Relaxed structures: Fm-3m Rh(100) on P4/nmm SnO(001)

2 cells of Rh(100) on 1 of SnO(001), with [010] along [100]; the film is strained by +0.1% and +0.1% in the plane and +0.0% along its normal. The learned potential PET-MAD placed the film on the substrate, for up to three pairs of terminations. DFT then relaxed up to 6 Å on each side of the interface, with the rest of the substrate held and the rest of the film rigid, and the same atoms of each slab alone.

The slab of P4/nmm SnO(001) alone (10 O and 10 Sn atoms), relaxed in r2SCAN+rVV10:
20
Lattice="3.7972 0 0 0 3.7972 0 0 0 35.84" pbc="T T F"
Sn 3.792 1.901 7.089
O 3.792 0.004 8.251
O 1.893 1.902 8.251
Sn 1.894 0.003 9.403
Sn 0 1.899 11.995
O 0 0 13.146
O 1.899 1.899 13.146
Sn 1.899 0 14.298
Sn 0 1.899 16.765
O 0 0 17.917
O 1.899 1.899 17.917
Sn 1.899 0 19.069
Sn 0 1.899 21.536
O 0 0 22.688
O 1.899 1.899 22.688
Sn 1.899 0 23.839
Sn 0.003 1.896 26.393
O 1.901 1.896 27.546
O 0.003 3.795 27.546
Sn 1.902 3.794 28.703

The strained slab of Fm-3m Rh(100) alone (14 Rh atoms), relaxed in r2SCAN+rVV10:
14
Lattice="3.7972 0 0 0 3.7972 0 0 0 25.6" pbc="T T F"
Rh 1.904 1.897 7.196
Rh 0.005 3.796 7.196
Rh 0.004 1.897 9.015
Rh 1.903 3.796 9.015
Rh 1.903 1.897 10.912
Rh 0.005 3.796 10.912
Rh 0.005 1.897 12.8
Rh 1.904 3.796 12.8
Rh 1.903 1.897 14.692
Rh 0.004 3.796 14.692
Rh 0.004 1.896 16.584
Rh 1.903 3.794 16.584
Rh 1.905 1.896 18.39
Rh 0.007 3.795 18.39
